Relaxed structures: Fd-3m YPt2(111) on P4/mmm CoPt(101)

1 cell of YPt2(111) on 2 of CoPt(101), with [1-10] along [1-1-1]; the film is strained by −1.0% and −2.2% in the plane and +1.3% along its normal. The learned potential PET-MAD placed the film on the substrate, for up to three pairs of terminations. DFT then relaxed up to 6 Å on each side of the interface, with the rest of the substrate held and the rest of the film rigid, and the same atoms of each slab alone.

The interface (12 Co, 24 Pt and 6 Y atoms), relaxed in r2SCAN+rVV10:
42
Lattice="2.6719 4.573 0 -2.6719 4.573 0 0 0 38.4" pbc="T T F"
Co 0 1.34 7.112
Pt -1.336 3.627 7.112
Pt 1.336 3.627 7.112
Co 0 5.913 7.112
Co 0 2.901 9.281
Pt -1.336 5.188 9.281
Pt 1.336 5.188 9.281
Co 0 7.474 9.281
Co 0 4.463 11.449
Pt -1.336 6.749 11.449
Pt 1.336 6.749 11.449
Co 0 9.036 11.449
Co 0.024 1.436 13.598
Pt -1.328 3.716 13.613
Pt 1.346 3.735 13.611
Co -0.011 6.002 13.591
Co -0.036 2.989 15.771
Pt -1.344 5.273 15.788
Pt 1.325 5.342 15.756
Co -0.007 7.565 15.767
Co 0.077 4.515 17.849
Co 2.573 4.515 17.847
Pt 1.319 2.319 17.9
Pt -1.354 2.324 18.219
Y -1.35 5.251 20.079
Pt 1.322 3.843 20.168
Y 1.322 6.786 21.033
Pt 1.304 2.249 22.545
Pt 0.01 4.525 22.593
Pt -0.022 9.07 22.594
Y 1.323 6.828 24.265
Pt -1.349 5.301 24.79
Y 1.322 3.764 25.345
Pt -0.013 1.483 27
Pt -1.347 3.769 27.004
Pt -0.012 6.056 27
Y 1.327 3.759 28.704
Pt 1.323 6.807 29.177
Y -1.347 5.274 30.169
Pt 0.012 3 31.332
Pt 1.325 5.256 31.332
Pt -0.031 7.574 31.336

The strained slab of Fd-3m YPt2(111) alone (12 Pt and 6 Y atoms), relaxed in r2SCAN+rVV10:
18
Lattice="2.6719 4.573 0 -2.6719 4.573 0 0 0 25.6" pbc="T T F"
Y -1.357 5.273 7.018
Pt 1.324 3.841 7.485
Y 1.313 6.742 8.29
Pt -1.39 6.711 9.644
Pt 0.006 4.464 9.834
Pt -0.001 8.972 9.839
Y 1.326 6.807 11.51
Pt -1.346 5.33 12.007
Y 1.326 3.758 12.564
Pt -0.009 1.477 14.219
Pt -1.344 3.764 14.222
Pt -0.009 6.051 14.218
Y 1.33 3.754 15.923
Pt 1.326 6.802 16.395
Y -1.343 5.269 17.387
Pt 0.016 2.994 18.551
Pt 1.329 5.25 18.551
Pt -0.027 7.568 18.554

The interface (12 Co, 24 Pt and 6 Y atoms), relaxed in r2SCAN+rVV10:
42
Lattice="2.6719 4.573 0 -2.6719 4.573 0 0 0 38.4" pbc="T T F"
Co 0 1.34 6.916
Pt -1.336 3.627 6.916
Pt 1.336 3.627 6.916
Co 0 5.913 6.916
Co 0 2.901 9.085
Pt -1.336 5.188 9.085
Pt 1.336 5.188 9.085
Co 0 7.474 9.085
Co 0 4.463 11.253
Pt -1.336 6.749 11.253
Pt 1.336 6.749 11.253
Co 0 9.036 11.253
Co -0.004 1.457 13.408
Pt -1.334 3.745 13.415
Pt 1.336 3.742 13.419
Co 0.005 6.034 13.412
Co -0.006 3.026 15.597
Pt -1.337 5.334 15.557
Pt 1.339 5.324 15.574
Co 0.004 7.607 15.596
Pt -1.342 2.329 17.74
Pt 1.314 2.339 17.731
Co -0.03 4.606 17.725
Co 2.652 4.599 17.696
Pt -1.375 3.967 19.915
Pt 1.289 3.962 19.926
Pt -0.036 6.249 20.044
Y -0.041 1.656 21.151
Pt -0.052 4.629 22.172
Y -0.042 7.718 22.665
Pt 0.009 3.114 24.374
Pt -1.401 5.365 24.37
Pt 1.276 5.446 24.359
Y -0.041 7.683 26.003
Pt -0.043 1.578 26.583
Y -0.042 4.624 27.077
Pt 1.296 2.343 28.798
Pt 2.628 4.626 28.812
Pt 1.289 6.917 28.797
Y -0.041 4.623 30.317
Pt -0.047 7.66 31.102
Y -0.039 1.562 31.518

The strained slab of Fd-3m YPt2(111) alone (12 Pt and 6 Y atoms), relaxed in r2SCAN+rVV10:
18
Lattice="2.6719 4.573 0 -2.6719 4.573 0 0 0 25.6" pbc="T T F"
Pt -0.007 6.188 7.043
Pt -1.361 3.873 7.058
Pt 1.348 3.873 7.058
Y -0.006 1.598 8.256
Pt -0.006 4.648 9.188
Y -0.006 7.675 9.73
Pt -0.005 3.081 11.362
Pt -1.339 5.368 11.404
Pt 1.327 5.369 11.404
Y -0.005 7.672 13.024
Pt -0.007 1.567 13.604
Y -0.006 4.613 14.098
Pt -0.008 0.042 15.833
Pt -1.346 2.333 15.818
Pt 1.332 2.332 15.819
Y -0.004 4.612 17.338
Pt -0.011 7.649 18.123
Y -0.003 1.551 18.539
